Relaxed surfaces of Sr3As2O6 (R-3m)

Miller indices refer to the conventional cell with roughly a = 5.7 Å, c = 18.8 Å. A slab's termination, or an adsorbate's site, needn't be the most stable one. Unless it was free, the lattice is the bulk crystal's, which may come from another functional.

A (10-11) slab (6 As, 18 O and 9 Sr atoms), relaxed in r2SCAN with the first 11 atoms held:
33
Lattice="5.6327 0 0 -2.8163 6.5577 0 0 0 28.554" pbc="T T F"
As 0 1.885 12.426
O 1.369 2.801 13.007
O 4.264 2.801 13.007
O 0 5.554 13.118
Sr 2.816 4.897 13.333
Sr 2.816 1.21 14.277
Sr 0 4.08 15.221
O 2.816 3.423 15.436
O -1.447 6.175 15.547
O 1.447 6.175 15.547
As 0 0.534 16.128
As 2.816 2.543 7.448
O 2.816 4.163 8.263
O 1.513 1.864 8.42
O 4.12 1.864 8.42
Sr 0 3.772 8.872
Sr 0 0.058 9.199
Sr 2.816 2.85 10.597
O 0 2.175 10.721
O -1.357 5.104 10.731
O 1.357 5.104 10.731
As 0 5.994 11.414
As 2.816 2.983 17.14
O 0 0.244 17.833
O -1.46 3.873 17.823
O 1.46 3.873 17.823
Sr 0 6.127 17.957
Sr 0 2.361 19.355
Sr 2.816 5.205 19.682
O 1.513 0.555 20.134
O 4.12 0.555 20.134
O 0 4.813 20.291
As 0 6.434 21.107
